Relaxed structures from a DFT study of a free-standing (010) film of 6 cation layers cut from polar orthorhombic (Pca21) ZrO2; polar axis c, with 3 H2O taken up on each face per 27 Å² cell

They can include metastable forms, forms that only their symmetry keeps from distorting, and reference structures, such as a clean host or a free molecule. Many lattices were held, and may come from another functional. Learned potentials proposed many of the starting structures, and made any amorphous part.

A film (12 H, 30 O and 12 Zr atoms), relaxed in r2SCAN+rVV10:
54
Lattice="5.0847 0 0 0 5.2732 0 0 0 33.6" pbc="T T F"
H 1.082 2.634 6.991
O 0.645 1.994 7.559
H 4.98 2.495 7.981
H 1.36 0.081 8.289
H 3.071 3.687 8.749
O 3.895 3.231 9.025
O 1.651 4.76 8.994
H 1.478 2.145 9.14
H 4.03 0.122 9.198
O 4.319 0.582 9.994
O 1.683 2.013 10.09
Zr 1.182 0.084 10.878
Zr 3.707 2.415 10.867
O 5.028 3.809 11.802
O 2.496 3.976 11.801
O 5.024 1.277 12.245
O 2.484 1.222 12.252
Zr 1.222 2.731 13.184
Zr 3.772 5.042 13.192
O 3.118 3.241 14.152
O 0.579 4.529 14.154
O 3.125 0.606 14.93
O 0.581 1.891 14.922
Zr 1.242 0.098 15.894
Zr 3.783 2.401 15.891
O 5.057 3.806 16.861
O 2.515 3.966 16.861
O 5.057 1.17 17.27
O 2.515 1.33 17.274
Zr 1.24 2.734 18.24
Zr 3.784 5.038 18.24
O 3.121 3.246 19.21
O 0.582 4.53 19.206
O 3.12 0.605 19.982
O 0.575 1.893 19.977
Zr 1.229 0.096 20.944
Zr 3.767 2.407 20.946
O 2.478 3.86 21.896
O 5.023 3.915 21.876
O 5.038 1.175 22.329
O 2.493 1.338 22.332
Zr 1.168 2.726 23.272
Zr 3.727 5.055 23.254
O 4.287 3.192 24.101
O 1.723 4.608 24.096
H 1.46 5.019 24.925
O 4.044 0.482 25.134
O 1.485 1.958 25.133
H 4.106 3.114 25.075
H 3.35 1.091 25.436
H 0.67 1.621 25.543
H 2.598 3.037 26.349
H 3.554 4.261 26.464
O 3.499 3.302 26.609

A film (12 H, 30 O and 12 Zr atoms), relaxed in r2SCAN+rVV10:
54
Lattice="5.0847 0 0 0 5.2732 0 0 0 33.1" pbc="T T F"
O 3.484 0.691 7.005
H 3.538 1.653 7.131
H 2.584 0.429 7.274
H 0.659 4.302 8.081
H 3.355 3.776 8.165
H 4.098 0.527 8.542
O 4.046 3.169 8.475
O 1.475 4.65 8.481
H 1.456 2.43 8.679
O 4.28 0.611 9.515
O 1.72 2.027 9.513
Zr 1.163 0.149 10.341
Zr 3.722 2.478 10.357
O 5.033 3.871 11.284
O 2.488 4.034 11.281
O 2.472 1.285 11.716
O 5.017 1.34 11.736
Zr 1.223 2.796 12.669
Zr 3.761 5.106 12.667
O 3.113 3.305 13.633
O 0.569 4.592 13.638
O 3.115 0.672 14.405
O 0.575 1.957 14.408
Zr 1.233 0.163 15.374
Zr 3.777 2.466 15.375
O 5.051 3.87 16.345
O 2.508 4.032 16.343
O 5.05 1.234 16.755
O 2.508 1.395 16.753
Zr 1.235 2.799 17.723
Zr 3.776 5.103 17.724
O 3.118 3.307 18.69
O 0.572 4.591 18.695
O 3.111 0.672 19.461
O 0.571 1.959 19.465
Zr 1.219 0.158 20.431
Zr 3.766 2.469 20.429
O 2.475 3.924 21.363
O 5.015 3.979 21.383
O 5.031 1.229 21.818
O 2.491 1.393 21.815
Zr 1.18 2.785 22.742
Zr 3.706 5.114 22.757
O 4.262 3.235 23.585
O 1.738 4.651 23.584
H 3.999 2.834 24.42
O 4.02 0.609 24.618
O 1.502 2.091 24.623
H 1.557 4.734 24.558
H 0.81 1.483 24.93
H 3.205 0.955 25.021
H 0.046 4.824 25.829
H 1.001 3.6 25.963
O 0.946 4.561 26.095

A film (12 H, 30 O and 12 Zr atoms), relaxed in r2SCAN+rVV10:
54
Lattice="5.0847 0 0 0 5.2732 0 0 0 34.2" pbc="T T F"
H 3.61 5.251 7.008
O 3.182 0.608 7.593
H 2.436 0.1 8.016
H 3.898 2.509 8.324
H 0.533 4.17 8.782
O 4.196 3.096 9.033
O 1.359 4.622 9.058
H 4.026 0.436 9.174
H 1.489 2.458 9.238
O 1.778 1.996 10.032
O 4.231 0.565 10.123
Zr 1.168 0.16 10.904
Zr 3.728 2.491 10.914
O 5.042 3.872 11.837
O 2.489 4.038 11.839
O 2.485 1.297 12.281
O 5.029 1.351 12.288
Zr 1.233 2.803 13.229
Zr 3.767 5.114 13.22
O 3.124 3.316 14.19
O 0.578 4.604 14.189
O 3.125 0.681 14.959
O 0.585 1.966 14.967
Zr 1.243 0.17 15.929
Zr 3.786 2.473 15.93
O 5.059 3.878 16.898
O 2.518 4.038 16.898
O 5.059 1.242 17.309
O 2.518 1.402 17.309
Zr 1.243 2.807 18.278
Zr 3.786 5.11 18.277
O 3.125 3.318 19.248
O 0.586 4.603 19.24
O 3.125 0.681 20.017
O 0.579 1.968 20.017
Zr 1.235 0.168 20.978
Zr 3.769 2.479 20.987
O 2.486 3.935 21.926
O 5.031 3.99 21.918
O 5.044 1.236 22.37
O 2.491 1.403 22.368
Zr 1.171 2.798 23.304
Zr 3.73 5.129 23.293
O 4.233 3.202 24.083
O 1.781 4.634 24.176
H 4.03 3.074 25.033
H 1.491 5.096 24.97
O 1.362 1.988 25.149
O 4.201 0.46 25.174
H 0.537 1.534 25.426
H 3.904 5.144 25.882
H 2.444 2.736 26.192
O 3.192 3.241 26.613
H 3.624 2.608 27.192
